Relaxed structures: Ti7Mn2

In Ti7Mn2, every Ti atom was replaced by Al, Zr or Hf. Each began in the structure of Ti7Mn2, and the atoms and the lattice relaxed within its symmetry.

Al7Mn2 (C2/m), spin-polarized, relaxed in PBEsol (VASP):
{"group": "C2/m", "cell": {"a": 8.729, "b": 3.686, "c": 8.267, "beta": 109.04}, "sites": [["Al", "2a", 0, 0, 0], ["Al", "4i", 0.0055, 0, 0.6738], ["Al", "4i", 0.1714, 0.5, 0.8888], ["Al", "4i", 0.1738, 0.5, 0.5572], ["Mn", "4i", 0.1602, 0.5, 0.2189]]}

Zr7Mn2 (C2/m), relaxed in PBEsol (VASP):
{"group": "C2/m", "cell": {"a": 10.89, "b": 3.243, "c": 10.371, "beta": 108.16}, "sites": [["Mn", "4i", 0.1622, 0.5, 0.2164], ["Zr", "2a", 0, 0, 0], ["Zr", "4i", 0.0261, 0, 0.3177], ["Zr", "4i", 0.1762, 0.5, 0.5774], ["Zr", "4i", 0.1927, 0.5, 0.8751]]}

Hf7Mn2 (C2/m), relaxed in PBEsol (VASP):
{"group": "C2/m", "cell": {"a": 10.782, "b": 3.209, "c": 10.279, "beta": 108.91}, "sites": [["Hf", "2a", 0, 0, 0], ["Hf", "4i", 0.0265, 0, 0.3162], ["Hf", "4i", 0.176, 0.5, 0.577], ["Hf", "4i", 0.1935, 0.5, 0.8745], ["Mn", "4i", 0.163, 0.5, 0.2167]]}

Zr7Mn2 (C2/m), held on the lattice of Ti7Mn2, relaxed in r2SCAN (VASP):
{"group": "C2/m", "cell": {"a": 10.075, "b": 3.04, "c": 9.598, "beta": 108.98}, "sites": [["Mn", "4i", 0.1613, 0.5, 0.2155], ["Zr", "2a", 0, 0, 0], ["Zr", "4i", 0.0205, 0, 0.3272], ["Zr", "4i", 0.1754, 0.5, 0.5765], ["Zr", "4i", 0.1831, 0.5, 0.8792]]}

Zr7Mn2 (C2/m), held on the lattice of Ti7Mn2, relaxed in PBEsol (VASP):
{"group": "C2/m", "cell": {"a": 9.947, "b": 3.004, "c": 9.442, "beta": 108.48}, "sites": [["Mn", "4i", 0.162, 0.5, 0.2158], ["Zr", "2a", 0, 0, 0], ["Zr", "4i", 0.0182, 0, 0.3288], ["Zr", "4i", 0.1755, 0.5, 0.5754], ["Zr", "4i", 0.1796, 0.5, 0.8814]]}
